Relaxed structures from a DFT study of these cases:
- rock-salt MgO with 2 Sr for Mg in 16 formula units; one quasi-random cell, stress-free
- rock-salt SrO; stress-free

They can include metastable forms, forms that only their symmetry keeps from distorting, and reference structures, such as a clean host or a free molecule. Many lattices were held, and may come from another functional. Learned potentials proposed many of the starting structures, and made any amorphous part.

A crystal, started in the rock salt structure (Mg7SrO8), relaxed in PBEsol with the lattice free:
{"group": "Fmmm", "cell": {"a": 8.726, "b": 12.276, "c": 12.379}, "sites": [["Mg", "8h", 0, 0.1206, 0], ["Mg", "16j", 0.25, 0.25, 0.1302], ["Mg", "16m", 0, 0.1245, 0.2465], ["Mg", "16n", 0.2388, 0, 0.13], ["O", "8i", 0, 0, 0.1242], ["O", "8i", 0, 0, 0.354], ["O", "16k", 0.25, 0.125, 0.25], ["O", "16m", 0, 0.2418, 0.1344], ["O", "16o", 0.2311, 0.1251, 0], ["Sr", "8h", 0, 0.1262, 0.5]]}

A crystal, started in the rock salt structure (Mg7SrO8), relaxed in r2SCAN+rVV10 with the lattice free:
{"group": "Fmmm", "cell": {"a": 8.695, "b": 12.22, "c": 12.337}, "sites": [["Mg", "8h", 0, 0.1205, 0], ["Mg", "16j", 0.25, 0.25, 0.1304], ["Mg", "16m", 0, 0.1246, 0.2463], ["Mg", "16n", 0.2382, 0, 0.1303], ["O", "8i", 0, 0, 0.1242], ["O", "8i", 0, 0, 0.3529], ["O", "16k", 0.25, 0.125, 0.25], ["O", "16m", 0, 0.2416, 0.1347], ["O", "16o", 0.2303, 0.1251, 0], ["Sr", "8h", 0, 0.1257, 0.5]]}

A crystal, started in the rock salt structure (Mg7SrO8), relaxed in LDA with the lattice free:
{"group": "Fmmm", "cell": {"a": 8.629, "b": 12.135, "c": 12.242}, "sites": [["Mg", "8h", 0, 0.1206, 0], ["Mg", "16j", 0.25, 0.25, 0.1301], ["Mg", "16m", 0, 0.1245, 0.2464], ["Mg", "16n", 0.2389, 0, 0.13], ["O", "8i", 0, 0, 0.1242], ["O", "8i", 0, 0, 0.3534], ["O", "16k", 0.25, 0.125, 0.25], ["O", "16m", 0, 0.2417, 0.1345], ["O", "16o", 0.2308, 0.1252, 0], ["Sr", "8h", 0, 0.1258, 0.5]]}
